Relaxed structures: Fm-3m KCl(100) on Immm K2PtS2(001)

5 cells of KCl(100) on 4 of K2PtS2(001), with [031] along [210]; the film is strained by +3.5% and +1.1% in the plane and −0.4% along its normal. The learned potential PET-MAD placed the film on the substrate, for up to three pairs of terminations. DFT then relaxed up to 6 Å on each side of the interface, with the rest of the substrate held and the rest of the film rigid, and the same atoms of each slab alone.

The interface (30 Cl, 70 K, 20 Pt and 40 S atoms), relaxed in r2SCAN+rVV10:
160
Lattice="7.2203 7.0572 0 -7.2203 7.0572 0 0 0 53.76" pbc="T T F"
K -1.803 3.534 7.017
K 1.807 3.534 7.017
K -1.803 10.591 7.017
K 1.807 10.591 7.017
S -0.004 1.531 8.54
S -3.614 5.529 8.544
S -0.004 5.529 8.544
S 3.606 5.529 8.544
Pt -5.419 7.059 8.535
Pt -1.809 7.059 8.535
Pt 1.801 7.059 8.535
Pt 5.411 7.059 8.535
S -3.614 8.588 8.54
S -0.004 8.588 8.54
S 3.606 8.588 8.54
S -0.004 12.586 8.544
K -1.811 3.529 10.429
K 1.799 3.529 10.429
K -1.811 10.586 10.429
K 1.799 10.586 10.429
K 0.001 0 11.425
K -3.609 7.057 11.425
K 0.001 7.057 11.425
K 3.611 7.057 11.425
S -1.805 1.993 13.245
S 1.805 1.993 13.245
Pt -3.61 3.529 13.245
Pt 0 3.529 13.245
Pt 3.61 3.529 13.245
S -1.805 5.064 13.245
S 1.805 5.064 13.245
S -1.805 9.05 13.245
S 1.805 9.05 13.245
Pt 0 10.586 13.245
S -1.805 12.121 13.245
S 1.805 12.121 13.245
K 0 0 15.036
K -3.61 7.057 15.036
K 0 7.057 15.036
K 3.61 7.057 15.036
K -1.805 3.529 16.107
K 1.805 3.529 16.107
K -1.805 10.586 16.107
K 1.805 10.586 16.107
S 0 1.536 17.898
S -3.61 5.522 17.898
S 0 5.522 17.898
S 3.61 5.522 17.898
Pt -5.415 7.057 17.898
Pt -1.805 7.057 17.898
Pt 1.805 7.057 17.898
Pt 5.415 7.057 17.898
S -3.61 8.593 17.898
S 0 8.593 17.898
S 3.61 8.593 17.898
S 0 12.579 17.898
K -1.805 3.529 19.689
K 1.805 3.529 19.689
K -1.805 10.586 19.689
K 1.805 10.586 19.689
K 0 0 20.761
K -3.61 7.057 20.761
K 0 7.057 20.761
K 3.61 7.057 20.761
S -1.805 1.993 22.552
S 1.805 1.993 22.552
Pt -3.61 3.529 22.552
Pt 0 3.529 22.552
Pt 3.61 3.529 22.552
S -1.805 5.064 22.552
S 1.805 5.064 22.552
S -1.805 9.05 22.552
S 1.805 9.05 22.552
Pt 0 10.586 22.552
S -1.805 12.121 22.552
S 1.805 12.121 22.552
K -0.002 14.103 24.332
K 3.605 7.046 24.407
K -3.605 7.058 24.353
K 0 7.058 24.411
K -1.809 3.532 25.369
K 1.805 3.548 25.357
K -1.81 10.576 25.386
K 1.803 10.575 25.352
S -0.012 1.504 27.127
S -3.597 5.538 27.202
Pt -5.422 7.043 27.198
Pt 5.413 7.038 27.243
S -3.63 8.584 27.175
S -0.011 12.572 27.171
S -0.028 5.533 27.308
S 3.612 5.509 27.336
Pt 1.8 7.035 27.303
Pt -1.812 7.07 27.261
S 0.013 8.578 27.292
S 3.604 8.559 27.279
K 1.83 10.654 28.64
K 1.731 3.486 28.654
K -1.808 3.459 28.751
K -1.81 10.5 28.786
K -5.384 6.897 30.612
K 4.638 7.704 30.573
K -1.076 5.763 31.012
Cl 0.265 2.713 31.159
Cl -3.826 3.852 31.173
Cl -0.926 12.148 31.248
Cl -2.552 8.464 31.259
Cl 1.833 6.675 31.366
K 0.471 9.363 31.458
K 3.26 4.062 31.594
Cl -5.379 6.773 34.202
Cl 4.703 8.118 34.245
K 0.298 2.503 34.258
K -3.895 3.935 34.261
Cl -1.056 5.4 34.251
K -2.549 8.159 34.344
K -0.99 12.433 34.323
K 1.846 6.759 34.398
Cl 0.392 9.57 34.412
Cl 3.264 3.928 34.478
Cl 0.385 2.521 37.436
Cl -3.947 3.933 37.436
K 3.273 3.933 37.436
K -1.059 5.344 37.436
K -5.391 6.756 37.436
Cl 1.829 6.756 37.436
Cl -2.503 8.167 37.436
K 4.717 8.167 37.436
K 0.385 9.579 37.436
Cl -1.059 12.401 37.436
K 0.385 2.521 40.545
K -3.947 3.933 40.545
Cl 3.273 3.933 40.545
Cl -1.059 5.344 40.545
Cl -5.391 6.756 40.545
K 1.829 6.756 40.545
K -2.503 8.167 40.545
Cl 4.717 8.167 40.545
Cl 0.385 9.579 40.545
K -1.059 12.401 40.545
Cl 0.379 2.52 43.656
Cl -3.953 3.932 43.656
K 3.285 3.942 43.658
K -1.047 5.353 43.658
K -5.38 6.765 43.658
Cl 1.823 6.755 43.656
Cl -2.509 8.166 43.656
K 4.729 8.176 43.658
K 0.397 9.588 43.658
Cl -1.065 12.4 43.656
K 0.385 2.523 46.743
K -3.947 3.935 46.743
K 1.829 6.757 46.743
K -2.503 8.169 46.743
K -1.059 12.403 46.743
Cl 3.272 3.933 46.763
Cl -1.06 5.344 46.763
Cl -5.392 6.755 46.763
Cl 4.716 8.167 46.763
Cl 0.384 9.578 46.763

The strained slab of Fm-3m KCl(100) alone (30 Cl and 30 K atoms), relaxed in r2SCAN+rVV10:
60
Lattice="7.2203 7.0572 0 -7.2203 7.0572 0 0 0 28.8" pbc="T T F"
Cl 0.383 2.526 6.633
Cl -3.95 3.931 6.63
Cl 1.825 6.757 6.634
Cl -2.503 8.162 6.631
Cl -1.061 12.399 6.635
K 3.272 3.935 6.663
K -1.06 5.342 6.658
K -5.396 6.753 6.656
K 4.719 8.17 6.658
K 0.382 9.569 6.655
K 0.384 2.511 9.73
K -3.945 3.925 9.728
Cl 3.273 3.923 9.731
Cl -1.061 5.334 9.733
Cl -5.394 6.749 9.732
K 1.831 6.747 9.727
K -2.504 8.156 9.728
Cl 4.718 8.161 9.735
Cl 0.384 9.572 9.731
K -1.056 12.394 9.728
Cl 0.385 2.506 12.842
Cl -3.947 3.917 12.842
K 3.273 3.917 12.842
K -1.059 5.329 12.842
K -5.391 6.74 12.842
Cl 1.829 6.74 12.842
Cl -2.503 8.152 12.842
K 4.717 8.152 12.842
K 0.385 9.563 12.842
Cl -1.059 12.386 12.842
K 0.385 2.506 15.951
K -3.947 3.917 15.951
Cl 3.273 3.917 15.951
Cl -1.059 5.329 15.951
Cl -5.391 6.74 15.951
K 1.829 6.74 15.951
K -2.503 8.152 15.951
Cl 4.717 8.152 15.951
Cl 0.385 9.563 15.951
K -1.059 12.386 15.951
Cl 0.379 2.505 19.062
Cl -3.953 3.916 19.062
K 3.285 3.926 19.065
K -1.048 5.338 19.065
K -5.38 6.749 19.065
Cl 1.823 6.739 19.062
Cl -2.509 8.151 19.062
K 4.729 8.161 19.065
K 0.397 9.572 19.065
Cl -1.065 12.385 19.062
K 0.385 2.508 22.149
K -3.947 3.919 22.149
K 1.829 6.742 22.149
K -2.503 8.153 22.149
K -1.059 12.388 22.149
Cl 3.272 3.917 22.17
Cl -1.06 5.329 22.17
Cl -5.392 6.74 22.17
Cl 4.716 8.151 22.17
Cl 0.384 9.563 22.17
